Relaxed structures: amorphous Si61Al39 oxynitride with 20% N

A learned potential made each cell by melting and quenching, and DFT then relaxed it at 0 K.

A cell of the glass, with its volume free (Al15N13O51Si24), relaxed in r2SCAN+rVV10:
103
Lattice="10.8176 0 0 0 10.8176 0 0 0 10.8176" pbc="T T T"
N 8.347 3.039 0.038
N 1.122 9.841 0.02
O 1.899 6.951 0.102
Al 7.946 1.21 0.195
O 0.48 1.845 0.2
Si 8.544 6.597 0.371
Al 0.524 8.204 0.432
O 4.582 7.267 0.528
O 4.852 4.599 0.708
O 3.781 10.327 0.66
O 0.92 4.418 0.82
Si 6.063 8.392 0.787
O 7.391 7.526 0.997
O 9.231 0.428 1.11
O 6.482 1.129 1.25
Si 0.691 2.929 1.379
O 8.962 5.409 1.395
Si 8.696 3.799 1.476
Al 1.389 5.837 1.638
Si 4.617 5.887 1.563
Al 5.022 0.128 1.652
O 5.755 9.345 2.006
O 0.786 7.478 2.149
O 10.036 3.114 2.238
O 3.099 5.74 2.167
O 1.934 2.496 2.351
O 7.381 3.726 2.605
O 5.696 6.325 2.579
Si 9.079 0.236 2.66
N 4.534 1.406 2.858
Al 6.327 1.985 2.908
O 8.923 9.476 2.946
O 8.051 1.342 3.304
Si 3.111 2.017 3.452
O 1.051 9.646 3.498
O 10.368 0.82 3.605
O 1.106 5.186 3.564
Si 0.878 8.057 3.69
Al 2.841 5.044 3.801
O 7.639 7.309 3.958
Si 8.768 8.385 4.131
Al 5.972 6.82 4.216
O 3.481 3.464 4.272
Si 7.387 4.102 4.281
Si 0.848 0.107 4.418
O 10.267 7.709 4.354
Al 9.454 2.227 4.529
O 2.224 7.704 4.51
N 2.17 1.168 4.636
N 4.121 5.882 4.714
N 6.301 2.834 4.754
N 8.965 4.187 4.789
Al 10.807 4.622 4.82
O 6.503 5.276 5.012
O 5.054 8.198 5.105
O 0.261 2.874 5.195
O 6.097 0.201 5.341
Si 3.59 7.318 5.336
Al 4.899 4.228 5.362
O 8.428 9.239 5.447
Si 6.941 1.506 5.771
O 8.55 1.469 5.774
Si 1.24 1.791 5.988
N 0.372 0.271 6.071
Al 5.489 9.659 6.221
O 10.722 5.49 6.295
Al 9.044 5.28 6.499
O 3.868 9.802 6.868
O 4.331 4.569 7.009
O 8.334 7.041 7.029
N 3.241 7.223 7.005
Si 8.285 8.756 6.974
O 6.696 1.892 7.311
O 1.643 2.425 7.386
Si 0.082 10.211 7.522
O 4.086 1.951 7.632
O 1.357 9.191 7.613
N 6.821 9.349 7.564
Si 4.255 6.016 7.685
Si 2.925 8.797 7.682
O 9.645 9.206 7.68
O 8.045 4.622 7.818
O 5.721 6.601 7.942
Al 7.332 6.234 8.239
Si 5.525 1.934 8.389
Si 2.755 2.065 8.546
O 10.642 0.441 8.758
O 5.422 0.439 9.082
Si 6.626 10.15 9.071
N 5.839 3.306 9.309
O 3.719 5.856 9.306
N 2.344 0.653 9.385
N 3.291 8.687 9.363
Al 7.554 3.899 9.47
O 7.875 0.152 9.64
O 2.903 3.257 9.611
O 7.767 5.84 9.92
Al 4.361 4.069 9.966
Si 0.746 0.535 10.095
O 6.141 8.989 10.132
Si 3.318 7.233 10.165
Si 2.78 10.099 10.289
O 9.845 7.449 10.803

A cell of the glass, with its volume free (Al15N13O51Si24), relaxed in r2SCAN+rVV10:
103
Lattice="10.9197 0 0 0 10.9197 0 0 0 10.9197" pbc="T T T"
O 5.101 2.907 0.099
N 9.681 5.778 0.115
O 9.21 1.043 0.199
O 5.74 7.757 0.17
N 3.555 10.526 0.164
Al 8.018 10.817 0.424
O 1.846 5.658 0.563
Al 0.335 6.563 0.711
Al 2.322 8.993 0.825
O 2.544 2.16 0.865
O 8.689 3.558 1.301
Si 2.894 0.525 1.38
Al 4.198 2.767 1.515
O 5.363 6.052 1.651
O 1.016 7.843 1.677
Si 5.093 7.764 1.684
O 3.518 8.04 1.904
N 1.683 10.451 1.905
O 7.924 10.096 1.962
O 3.984 1.21 2.54
O 6.455 3.736 2.645
Si 8.093 4.004 2.707
N 3.819 4.091 2.666
O 5.953 8.648 2.714
Si 5.3 4.874 2.913
O 8.294 5.57 3.005
Al 2.01 7.571 3.219
Si 7.288 9.502 3.305
O 1.879 5.865 3.485
Si 1.139 10.417 3.509
O 10.542 0.24 3.737
Si 2.486 4.409 3.725
O 8.883 3.147 3.835
O 1.285 3.348 3.894
Al 7.306 6.617 3.905
O 1.261 8.929 4.084
N 5.7 5.873 4.192
N 8.008 8.246 4.156
O 4.222 10.206 4.169
Si 3.666 0.843 4.257
N 1.986 0.758 4.359
Al 0.534 1.865 4.393
O 7.396 10.865 4.375
O 3.409 7.598 4.625
Al 9.237 0.077 4.983
O 3.458 4.509 5.141
Si 3.917 9.035 5.244
Al 4.271 6.139 5.26
N 4.621 1.687 5.391
Si 8.737 3.021 5.467
Al 6.382 0.972 5.704
N 9.966 1.77 5.712
O 7.288 2.452 5.749
Si 8.661 8.195 5.733
O 9.715 6.949 5.755
O 5.341 8.686 5.904
O 9.305 9.627 6.032
O 8.975 4.433 6.21
Al 4.25 3.223 6.339
O 2.906 9.628 6.316
O 0.53 5.171 6.661
Si 9.937 5.66 6.711
O 7.463 7.566 6.693
O 0.644 0.04 6.861
N 4.867 6.293 6.976
O 6.894 0.113 7.121
Si 5.877 7.687 7.084
Si 10.791 1.425 7.224
Si 1.719 9.873 7.345
O 0.904 2.611 7.517
O 3.17 4.211 7.493
O 1.054 8.423 7.706
Al 1.43 4.253 7.792
O 5.418 3.742 7.884
Si 4.474 5.104 8.097
O 9.558 6.068 8.243
O 9.753 1.172 8.433
O 5.669 8.227 8.544
O 4.917 0.15 8.629
Si 6.545 0.393 8.689
O 2.361 10.347 8.718
O 1.776 6.096 8.809
O 6.974 1.888 9.112
Si 1.35 7.68 9.093
O 3.105 1.724 9.313
Si 3.583 0.15 9.487
Al 6.129 3.269 9.638
O 1.861 3.907 9.684
Si 9.424 6.782 9.685
O 9.444 3.388 9.796
N 4.23 5.468 9.76
O 8.195 7.747 9.799
Al 6.717 8.609 9.824
Si 9.873 1.838 9.919
O 10.875 7.621 9.973
N 7.084 10.325 9.958
Si 2.573 5.385 10.115
Si 1.976 2.366 10.218
O 2.392 8.159 10.185
O 0.546 1.717 10.267
N 7.09 4.777 10.261
Si 8.671 4.416 10.826
Al 5.754 5.882 10.764

A cell of the glass, with its volume free (Al16N12O50Si22), relaxed in r2SCAN+rVV10:
100
Lattice="10.7636 0 0 0 10.7636 0 0 0 10.7636" pbc="T T T"
Si 6.189 4.744 0.1
N 4.489 4.808 0.153
Al 3.184 7.943 0.268
Si 9.682 3.585 0.409
O 1.826 6.623 0.523
Si 6.528 7.729 0.57
Si 1.574 2.034 0.719
O 6.871 6.084 0.66
O 10.636 2.267 0.757
Si 5.874 1.975 0.856
O 6.667 3.414 0.937
N 2.113 3.614 0.979
N 4.933 8.136 1.008
O 4.395 2.415 1.437
Si 3.727 3.935 1.419
O 7.593 8.411 1.582
N 0.244 8.811 1.609
O 8.888 4.07 1.684
N 1.889 0.787 1.82
Al 0.751 6.978 1.909
O 6.495 0.944 1.959
O 2.869 8.973 1.961
O 9.749 6.579 2.184
Si 1.514 9.889 2.244
Al 9.134 8.331 2.271
Si 4.489 8.64 2.527
O 3.775 4.819 2.809
Si 9.09 5.194 2.811
O 1.726 6.544 3.211
O 5.247 9.831 3.306
Si 6.08 0.474 3.489
Si 1.54 1.167 3.498
O 0.337 2.246 3.459
O 4.251 7.402 3.519
O 7.704 5.307 3.62
Si 3.212 6.143 3.653
O 10.25 4.657 3.762
N 1.208 10.318 3.844
N 9.193 8.947 3.899
O 5.142 1.568 4.175
O 2.631 1.793 4.518
N 7.405 0.386 4.642
Si 10.753 3.377 4.573
Al 10.721 9.413 4.733
Si 8.227 9.684 5.031
Si 7.467 4.952 5.208
O 3.259 5.873 5.218
O 6.907 3.316 5.294
O 1.353 3.929 5.281
Al 8.047 1.89 5.53
O 0.764 8.226 5.63
Al 5.362 2.311 5.683
N 9.723 2.589 5.652
Si 2.506 2.886 5.695
O 7.327 8.583 5.83
O 4.061 3.511 5.9
O 8.85 5.267 5.941
N 6.273 5.893 5.912
O 9.607 10.333 5.896
Al 4.564 5.267 6.084
Si 6.816 7.323 6.722
O 2.024 2.201 7.056
Si 1.16 8.069 7.142
O 5.498 1.493 7.211
Si 9.622 2.8 7.321
O 2.762 7.915 7.303
Al 9.616 5.847 7.396
O 5.449 7.877 7.438
O 8.007 2.384 7.495
Al 10.011 10.445 7.599
O 4.225 5.63 7.786
O 0.215 6.909 7.75
O 8.142 6.989 7.767
O 0.91 9.691 7.861
O 10.059 4.189 7.974
Si 4.066 7.303 8.028
O 10.239 1.42 8.093
O 8.653 9.759 8.289
Si 4.855 1.334 8.706
Al 2.198 2.737 8.672
O 3.772 0.128 8.805
O 3.978 2.784 8.819
Al 7.275 2.694 9.138
O 2.198 4.471 9.102
Al 8.412 8.281 9.087
Al 2.105 10.53 9.104
Al 4.026 4.548 9.191
O 6.574 4.332 9.297
O 3.796 7.344 9.559
N 1.519 1.47 9.816
O 6.89 8.159 9.845
Al 10.323 1.384 9.912
N 6.034 1.53 9.936
O 8.87 2.657 10.044
O 9.877 7.951 10.076
O 1.79 9.172 10.269
O 10.266 10.506 10.362
O 10.532 4.798 10.608
Al 1.489 4.995 10.625
Si 0.114 9.056 10.656

A cell of the glass, with its volume free (Al15N13O51Si24), relaxed in r2SCAN+rVV10:
103
Lattice="11.0527 0 0 0 11.0527 0 0 0 11.0527" pbc="T T T"
O 10.517 0.552 -0.001
O 8.773 9.497 0.103
O 5.029 0.798 0.206
Si 3.054 6.365 0.25
O 6.231 8.795 0.344
Al 1.221 10.983 0.326
O 10.919 6.666 0.737
Si 5.962 7.253 0.81
Si 9.879 10.332 0.939
O 4.377 6.903 1.046
N 0.347 9.464 1.049
N 3.764 3.083 1.147
O 8.487 4.958 1.06
N 10.444 2.918 1.313
O 2.143 5.447 1.402
Si 4.851 1.788 1.494
O 1.693 0.97 1.575
O 6.328 2.334 1.829
Si 9.686 4.167 1.998
Si 0.663 6.222 2.042
O 6.848 6.941 2.131
Al 0.735 2.172 2.335
Al 3.056 4.195 2.386
O 9.186 10.743 2.395
Al 7.449 5.399 2.494
O 3.009 9.646 2.634
O 10.683 5.192 2.75
Al 1.357 9.038 2.656
O 4.474 0.854 2.818
N 1.354 7.283 3.102
Al 7.182 2.806 3.211
O 1.747 3.339 3.154
O 8.507 4.019 3.199
O 6.15 4.478 3.295
Si 3.763 10.668 3.573
O 10.981 1.58 3.742
Si 8.457 11.025 3.842
O 0.653 9.96 3.922
O 7.775 1.406 3.982
N 3.532 4.928 4.031
O 5.394 6.824 4.347
O 7.452 9.831 4.283
Si 5.138 5.217 4.387
O 4.933 9.668 4.387
Si 0.103 0.232 4.502
Al 2.12 6.514 4.56
Al 2.121 3.847 4.808
O 2.98 0.17 4.889
O 9.619 10.918 5.078
Si 4.697 8.057 5.162
N 1.17 5.221 5.437
Si 6.358 9.894 5.498
N 3.136 7.666 5.593
O 5.861 4.565 5.732
O 2.504 2.549 5.833
O 0.687 0.598 6.051
Si 2.342 1.014 6.117
N 5.793 8.563 6.344
O 6.678 0.058 6.452
Al 10.22 10.86 6.866
Si 6.616 4.736 7.134
Si 1.088 5.321 7.086
O 9.659 7.139 7.22
O 10.993 9.399 7.161
Si 2.819 7.671 7.295
O 8.001 3.892 7.425
O 6.959 6.262 7.474
O 2.85 0.65 7.58
N 1.275 6.967 7.589
O 10.784 4.567 7.691
O 2.521 4.675 7.721
O 9.09 0.582 7.831
Si 10.929 7.946 7.827
O 2.695 9.169 7.836
Al 5.891 7.696 7.946
Al 7.4 0.578 7.964
N 4.174 6.889 8.111
O 5.293 4.348 8.184
Si 9.401 4.144 8.401
Al 8.424 6.976 8.378
N 6.054 1.594 8.646
Si 3.733 5.328 8.576
Si 2.963 10.499 8.663
N 7.346 8.276 8.96
O 4.504 10.385 9.166
Si 5.542 3.027 9.264
O 8.772 5.432 9.297
O 10.628 8.109 9.415
O 9.671 2.981 9.456
O 3.985 2.681 9.586
O 7.007 10.73 9.729
Si 5.519 0.423 9.779
O 1.972 10.725 9.878
N 3.354 5.069 10.22
O 6.61 3.625 10.281
Si 7.4 9.223 10.318
O 1.455 2.87 10.442
Al 7.598 4.987 10.588
Al 10.781 2.395 10.68
Si 2.981 3.375 10.672
O 6.468 6.263 10.698
O 2.189 7.593 10.782
Al 0.475 8.003 10.876

A cell of the glass, with its volume free (Al15N13O51Si24), relaxed in r2SCAN+rVV10:
103
Lattice="10.6613 0 0 0 10.6613 0 0 0 10.6613" pbc="T T T"
O 5.713 2.063 0.041
O 1.302 1.104 0.241
O 3.257 2.907 0.298
O 7.579 8.665 0.522
Si 3.183 7.121 0.673
O 6.19 4.587 0.802
O 4.088 8.553 0.767
Si 2.665 1.544 1.035
N 4.019 0.391 1.146
Al 4.414 4.122 1.217
O 3.809 5.779 1.286
O 9.999 7.531 1.447
Si 5.46 1.495 1.545
O 1.924 7.541 1.579
Si 8.432 7.866 1.671
O 7.599 6.5 1.768
Si 7.379 4.928 1.934
O 0.567 5.236 1.932
O 8.716 4.131 2.058
O 6.617 0.614 2.232
Si 0.618 6.819 2.22
Al 3.988 9.574 2.304
O 2.132 1.586 2.547
N 4.821 2.742 2.519
Al 10.274 4.025 2.818
O 8.303 8.821 2.937
O 10.215 2.325 3.215
Al 6.989 9.893 3.213
O 6.482 4.663 3.257
O 5.339 9.14 3.292
O 2.412 9.574 3.326
Si 2.393 0.6 3.812
N 0.813 7.329 3.84
N 4.029 0.6 4.242
Si 4.518 2.304 4.167
O 0.038 4.628 4.411
O 9.084 0.252 4.546
Si 10.225 1.397 4.488
O 7.325 6.743 4.512
Si 2.046 8.35 4.519
O 1.048 0.729 4.663
O 3.187 3.109 4.681
Si 6.638 5.282 4.693
O 6.949 9.541 5.044
N 3.642 7.979 5.107
Al 4.8 9.637 5.066
O 5.142 5.511 5.302
Al 10.421 7.641 5.278
O 5.633 2.573 5.356
Si 7.347 7.98 5.54
O 7.667 4.395 5.633
Si 0.898 5.125 5.621
O 2.467 5.605 5.612
Si 3.862 6.439 5.778
N 1.095 8.838 5.826
O 9.942 2.056 5.986
Al 8.688 10.136 6.037
N 8.916 8.261 6.107
Al 2.768 2.873 6.322
O 10.633 6.214 6.417
O 1.154 3.705 6.534
O 6.195 7.711 6.629
O 2.624 1.195 6.699
O 5.043 10.196 6.708
Al 5.581 2.998 7.039
Si 8.034 4.541 7.22
Si 10.616 2.766 7.251
Si 0.79 9.253 7.374
O 10.079 10.197 7.396
O 7.66 0.011 7.476
O 8.117 6.141 7.509
O 4.227 6.171 7.476
N 3.872 3.351 7.716
Al 6.118 6.381 7.719
Al 9.377 7.285 7.814
N 9.381 3.741 7.929
Si 6.012 10.647 7.87
N 6.487 4.398 7.982
Si 2.218 0.845 8.184
O 5.772 1.607 8.154
O 0.356 7.927 8.284
Si 3.616 4.873 8.411
O 1.867 9.933 8.35
N 0.817 1.864 8.451
O 2.056 5.099 8.597
Al 8.906 10.258 8.744
O 8.399 8.518 8.864
Al 1.209 6.527 9.11
O 3.514 0.811 9.255
N 5.881 9.653 9.298
Al 4.505 2.375 9.428
O 10.253 5.868 9.402
N 6.3 6.746 9.506
Si 9.553 4.395 9.562
O 4.665 4.606 9.711
Si 6.929 8.302 9.74
Si 6.44 5.033 9.816
O 2.632 7.206 9.83
O 9.498 0.672 9.934
Si 0.081 1.706 10.008
O 8.061 4.686 10.055
Al 4.345 10.022 10.254
O 10.302 3.233 10.426
